Relaxed structures: I41/amd Sn(100) on Pmc21 ScAlN2(100) [wurtzite (11-20)]

3 cells of Sn(100) on 2 of ScAlN2(100), with [010] along [010]; the film is strained by +3.3% and +1.4% in the plane and −3.0% along its normal. The learned potential PET-MAD placed the film on the substrate, for up to three pairs of terminations. DFT then relaxed up to 6 Å on each side of the interface, with the rest of the substrate held and the rest of the film rigid, and the same atoms of each slab alone.

The strained slab of I41/amd Sn(100) alone (Sn24), relaxed in r2SCAN+rVV10:
24
Lattice="0 5.9155 0 -9.8678 0 0 0 0 21.6" pbc="T T F"
Sn -7.376 1.623 6.714
Sn -4.084 1.63 6.7
Sn -0.835 1.624 6.695
Sn -7.188 4.581 6.696
Sn -3.904 4.588 6.711
Sn -0.573 4.583 6.7
Sn -9.103 1.622 9.296
Sn -5.794 1.626 9.312
Sn -2.513 1.627 9.322
Sn -8.758 4.58 9.322
Sn -5.482 4.584 9.312
Sn -2.176 4.585 9.297
Sn -7.132 1.621 12.235
Sn -3.842 1.621 12.235
Sn -0.553 1.621 12.235
Sn -7.428 4.576 12.234
Sn -4.139 4.576 12.234
Sn -0.849 4.576 12.234
Sn -8.889 1.629 14.894
Sn -5.6 1.629 14.894
Sn -2.311 1.629 14.894
Sn -8.967 4.59 14.896
Sn -5.678 4.59 14.896
Sn -2.389 4.59 14.896

The interface (Al24N48Sc24Sn24), relaxed in r2SCAN+rVV10:
120
Lattice="0 5.9155 0 -9.8678 0 0 0 0 43.2" pbc="T T F"
Sc -7.434 1.011 7.174
Sc -2.5 1.011 7.174
Sc -4.967 4.91 7.175
Sc -0.033 4.91 7.175
N -5.326 0.983 7.309
N -0.392 0.983 7.309
N -7.79 4.938 7.309
N -2.856 4.938 7.309
N -7.916 2.125 8.811
N -2.982 2.125 8.811
N -5.446 3.794 8.812
N -0.512 3.794 8.812
Al -9.816 1.985 8.854
Al -4.882 1.985 8.854
Al -7.347 3.933 8.853
Al -2.413 3.933 8.853
Sc -7.414 1.039 10.514
Sc -2.48 1.039 10.514
N -5.247 1.086 10.54
N -0.313 1.086 10.54
N -7.714 4.832 10.54
N -2.78 4.832 10.54
Sc -4.944 4.878 10.516
Sc -0.01 4.878 10.516
Al -9.776 2.013 12.178
Al -4.842 2.013 12.178
N -7.898 2.132 12.178
N -2.964 2.132 12.178
N -5.431 3.784 12.178
N -0.497 3.784 12.178
Al -7.309 3.903 12.178
Al -2.375 3.903 12.178
Sc -7.404 1.038 13.839
Sc -2.47 1.038 13.839
N -5.242 1.085 13.839
N -0.308 1.085 13.839
N -7.709 4.83 13.839
N -2.775 4.83 13.839
Sc -4.937 4.878 13.839
Sc -0.003 4.878 13.839
Al -9.776 2.013 15.5
Al -4.842 2.013 15.5
N -7.898 2.132 15.5
N -2.964 2.132 15.5
N -5.431 3.784 15.5
N -0.497 3.784 15.5
Al -7.309 3.903 15.5
Al -2.375 3.903 15.5
Sc -7.404 1.038 17.161
Sc -2.47 1.038 17.161
N -5.242 1.085 17.161
N -0.308 1.085 17.161
N -7.709 4.83 17.161
N -2.775 4.83 17.161
Sc -4.937 4.878 17.161
Sc -0.003 4.878 17.161
Al -9.776 2.013 18.821
Al -4.842 2.013 18.821
N -7.898 2.132 18.821
N -2.964 2.132 18.821
N -5.431 3.784 18.821
N -0.497 3.784 18.821
Al -7.309 3.903 18.821
Al -2.375 3.903 18.821
Sc -7.404 1.038 20.482
Sc -2.47 1.038 20.482
N -5.242 1.085 20.482
N -0.308 1.085 20.482
N -7.709 4.83 20.482
N -2.775 4.83 20.482
Sc -4.937 4.878 20.482
Sc -0.003 4.878 20.482
Al -9.775 2.022 22.128
Al -4.84 2.025 22.11
N -7.899 2.121 22.145
Al -7.312 3.892 22.128
Al -2.368 3.887 22.115
N -2.95 2.106 22.17
N -5.425 3.8 22.156
N -0.485 3.8 22.166
N -5.321 1.097 23.721
N -2.795 4.816 23.748
Sc -7.462 1.013 23.817
Sc -2.438 0.991 23.841
N -0.281 1.082 23.8
N -7.729 4.813 23.784
Sc -4.946 4.929 23.808
Sc -0.013 4.873 23.867
Al -4.901 2.105 25.224
Al -2.42 3.772 25.283
Al -9.742 2.064 25.396
Al -7.263 3.884 25.361
N -3.072 2.041 25.459
N -7.886 2.143 25.467
N -0.593 3.77 25.493
N -5.409 3.86 25.484
Sn -4.116 4.539 27.37
Sn -6.95 1.582 27.473
Sn -3.586 1.557 27.689
Sn -0.675 4.174 27.76
Sn -0.484 1.173 27.97
Sn -7.606 4.618 28
Sn -5.345 4.481 30.076
Sn -8.706 1.46 30.432
Sn -2.184 1.443 30.584
Sn -2.143 4.399 30.584
Sn -5.52 1.507 30.657
Sn -8.866 4.417 30.689
Sn -7.013 1.472 33.347
Sn -3.724 1.472 33.347
Sn -0.435 1.472 33.347
Sn -7.31 4.427 33.347
Sn -4.021 4.427 33.347
Sn -0.731 4.427 33.347
Sn -8.771 1.48 36.006
Sn -5.482 1.48 36.006
Sn -2.193 1.48 36.006
Sn -8.849 4.441 36.008
Sn -5.56 4.441 36.008
Sn -2.271 4.441 36.008
